Relaxed structures: C2/c SrGa4O7(001) on P42/mnm SnO2(100)

1 cell of SrGa4O7(001) on 4 of SnO2(100), with [1-10] along [01-2]; the film is strained by +3.1% and −4.8% in the plane and +0.7% along its normal. The learned potential PET-MAD placed the film on the substrate, for up to three pairs of terminations. DFT then relaxed up to 6 Å on each side of the interface, with the rest of the substrate held and the rest of the film rigid, and the same atoms of each slab alone.

The interface (28 Ga, 113 O, 32 Sn and 7 Sr atoms), relaxed in r2SCAN+rVV10:
180
Lattice="6.4097 4.7519 0 -6.4097 4.7519 0 0 0 51.2" pbc="T T F"
O -0.001 1.725 6.842
O -3.206 6.477 6.842
O -0.001 6.477 6.842
O 3.204 6.477 6.842
Sn -1.603 2.321 7.877
Sn 1.601 2.321 7.877
Sn -1.604 7.073 7.877
Sn 1.601 7.073 7.877
O -3.205 3.425 8.736
O 0 3.425 8.736
O 3.205 3.425 8.736
O 0 8.177 8.736
O -4.809 5.725 9.394
O -1.604 5.725 9.394
O 1.601 5.725 9.394
O 4.806 5.725 9.394
Sn -0.001 0.005 10.279
Sn -3.206 4.757 10.279
Sn -0.001 4.757 10.279
Sn 3.203 4.757 10.279
O -4.809 3.822 11.186
O -1.604 3.822 11.186
O 1.601 3.822 11.186
O 4.806 3.822 11.186
O 0 1.451 11.738
O -3.205 6.203 11.738
O 0 6.203 11.738
O 3.205 6.203 11.738
Sn -1.602 2.376 12.65
Sn 1.602 2.376 12.65
Sn -1.602 7.128 12.65
Sn 1.602 7.128 12.65
O -3.205 3.299 13.574
O 0 3.3 13.574
O 3.205 3.299 13.574
O 0 8.052 13.574
O -4.807 5.676 14.103
O -1.602 5.676 14.103
O 1.602 5.675 14.103
O 4.807 5.676 14.103
Sn 0 0 15.026
Sn -3.205 4.752 15.026
Sn 0 4.752 15.026
Sn 3.205 4.752 15.026
O -4.807 3.828 15.95
O -1.602 3.828 15.95
O 1.602 3.828 15.95
O 4.807 3.828 15.95
O 0 1.452 16.479
O -3.205 6.204 16.479
O 0 6.204 16.479
O 3.205 6.204 16.479
Sn -1.602 2.376 17.402
Sn 1.602 2.376 17.402
Sn -1.602 7.128 17.402
Sn 1.602 7.128 17.402
O -3.205 3.299 18.326
O 0 3.3 18.326
O 3.205 3.299 18.326
O 0 8.052 18.326
O -4.807 5.676 18.855
O -1.602 5.676 18.855
O 1.602 5.675 18.855
O 4.807 5.676 18.855
Sn 0 0 19.778
Sn -3.205 4.752 19.778
Sn 0 4.752 19.778
Sn 3.205 4.752 19.778
O -4.808 3.838 20.694
O -1.604 3.83 20.693
O 1.604 3.813 20.691
O 4.808 3.831 20.701
O 0.004 1.434 21.23
O -0.005 6.235 21.208
O 3.192 6.222 21.222
O -3.193 6.159 21.267
Sn -1.607 2.389 22.128
Sn 1.583 7.152 22.139
Sn 1.613 2.331 22.156
Sn -1.591 7.145 22.171
O 0.027 3.283 23.007
O 3.195 3.3 23.031
O -3.235 3.313 23.085
O 0.004 8.082 23.112
O -1.502 5.676 23.589
O 1.567 5.775 23.632
O 4.772 5.753 23.587
O -4.833 5.568 23.665
Sn -3.111 4.814 24.447
Sn 0.078 4.607 24.543
Sn 3.171 4.828 24.474
Sn 6.302 4.749 24.591
O -1.597 3.707 25.346
O 1.707 3.809 25.382
O 4.68 3.936 25.446
O 0.009 1.546 25.945
O -3.191 5.727 26.183
O -0.053 5.827 26.195
O 1.098 8.58 26.21
O 3.044 6.226 26.281
Ga -1.628 2.146 26.773
Ga 1.351 6.826 26.857
Ga -1.613 5.175 27.065
Sr 3.162 3.247 27.271
Ga 0.728 0.544 27.38
O -1.591 3.558 27.941
O 5.357 5.386 28.024
O -1.834 6.44 28.397
O -4.626 5.716 28.784
O 1.056 6.755 28.756
O 1.97 3.835 29.339
Ga -0.647 7.021 29.613
Ga 5.138 5.546 29.848
Sr -2.775 4.273 29.911
Ga 2.02 5.553 29.9
O 3.571 6.46 29.924
Ga 1.587 2.235 30.14
O -0.974 8.597 30.457
O -0.145 1.998 30.754
O -0.966 5.707 30.871
O -3.779 6.573 31.603
O 1.687 5.53 31.748
O -3.755 3.692 32.086
Ga -0.054 5.297 32.362
Ga -0.515 1.995 32.599
Sr 4.357 3.277 32.624
O 4.341 5.804 32.63
Ga 2.783 6.738 32.668
Ga -4.073 5.29 32.902
O -0.392 3.704 33.179
O 0.598 0.798 33.511
O -0.315 6.603 33.652
O -3.067 5.662 34.384
O 2.433 6.721 34.521
O 3.424 3.813 34.851
Ga 0.694 6.981 35.13
Ga 0.248 0.78 35.363
O -1.311 1.713 35.4
Sr -1.325 4.242 35.408
Ga 3.545 5.522 35.432
Ga -3.325 6.973 35.67
O 0.376 8.579 35.946
O 1.343 1.988 36.283
O 0.4 5.699 36.43
O -2.307 6.573 37.136
O 3.158 5.53 37.281
O -2.284 3.692 37.619
Ga 1.418 5.297 37.895
Ga 0.957 1.995 38.132
O -0.597 1.052 38.163
Ga -2.155 1.986 38.201
Sr -0.581 8.03 38.157
Ga -2.601 5.29 38.435
O 1.079 3.704 38.712
O -4.34 5.55 39.044
O 1.157 6.603 39.185
O -2.546 1.928 40.044
O -1.686 5.619 40.002
O 4.776 3.737 40.265
Ga 2.135 6.954 40.681
O 0.104 1.63 40.903
Ga 4.973 5.424 40.896
Ga -4.712 5.527 40.865
Sr 0.142 4.171 40.964
Ga -1.98 7.002 41.237
O -4.563 3.83 41.483
O 2.657 2.011 41.868
O 1.768 5.727 41.99
O 4.59 5.188 42.672
O -1.003 6.573 42.758
O -1.011 3.633 43.1
Ga 2.847 5.182 43.391
Ga -1.828 5.155 43.514
Ga -1.28 1.922 43.759
Ga 2.006 2.059 43.757
Sr 1.321 8.217 43.792
O 0.393 1.237 44.106
O 2.238 3.748 44.254
O -3.407 5.309 44.296
O 3.336 6.716 44.352

The strained slab of C2/c SrGa4O7(001) alone (28 Ga, 49 O and 7 Sr atoms), relaxed in r2SCAN+rVV10:
84
Lattice="6.4097 4.7519 0 -6.4097 4.7519 0 0 0 32" pbc="T T F"
O -0.533 5.57 6.966
O -3.92 5.992 7.184
O 0.463 8.31 7.421
O 2.534 5.835 7.472
Ga -2.175 5.357 7.667
Ga 0.814 6.561 7.678
Sr 3.186 3.497 7.817
Ga -5.344 5.129 8.002
Ga -2.49 1.939 8.297
O -2.547 3.712 8.341
O -0.836 1.064 8.408
O -2.172 6.488 9.199
O 0.843 6.516 9.642
O 1.982 3.738 9.946
O -5.093 5.382 9.864
O 3.685 6.252 10.193
Ga -0.842 0.747 10.299
Ga -0.818 6.959 10.327
Sr -2.851 4.334 10.649
Ga 2.043 5.451 10.562
Ga 1.58 2.211 10.83
O -1.082 8.616 11.037
O -0.21 2.132 11.428
O -1.136 5.743 11.681
O -3.79 6.573 12.282
O 1.676 5.531 12.427
O -3.766 3.692 12.765
Ga -0.065 5.298 13.041
Ga -0.526 1.995 13.279
Sr 4.346 3.278 13.303
O 4.33 5.804 13.31
Ga 2.772 6.739 13.348
Ga -4.084 5.29 13.582
O -0.403 3.705 13.859
O 0.587 0.799 14.19
O -0.326 6.603 14.331
O -3.079 5.663 15.063
O 2.422 6.721 15.201
O 3.413 3.813 15.53
Ga 0.683 6.982 15.809
Ga 0.236 0.781 16.043
O -1.323 1.714 16.08
Sr -1.336 4.243 16.087
Ga 3.534 5.522 16.111
Ga -3.336 6.974 16.349
O 0.365 8.579 16.625
O 1.332 1.989 16.963
O 0.389 5.699 17.109
O -2.318 6.573 17.815
O 3.147 5.531 17.96
O -2.295 3.692 18.298
Ga 1.407 5.298 18.574
O -0.608 1.052 18.843
Ga 0.946 1.995 18.812
Sr -0.592 8.03 18.836
Ga -2.166 1.987 18.881
Ga -2.612 5.29 19.115
O 1.068 3.705 19.392
O -4.351 5.551 19.723
O 1.146 6.603 19.864
O -2.557 1.928 20.724
O -1.697 5.619 20.682
O 4.765 3.737 20.945
Ga 2.123 6.954 21.361
Ga -4.723 5.527 21.545
O 0.093 1.631 21.582
Sr 0.131 4.172 21.643
Ga 4.962 5.424 21.575
Ga -1.991 7.003 21.916
O -4.574 3.83 22.162
O 2.646 2.012 22.547
O 1.757 5.728 22.67
O 4.579 5.188 23.352
O -1.014 6.573 23.437
O -1.022 3.633 23.78
Ga 2.835 5.182 24.07
Ga -1.839 5.155 24.193
Ga -1.291 1.923 24.438
Ga 1.994 2.06 24.437
Sr 1.31 8.218 24.472
O 0.382 1.237 24.785
O 2.227 3.748 24.933
O -3.418 5.309 24.975
O 3.325 6.716 25.031
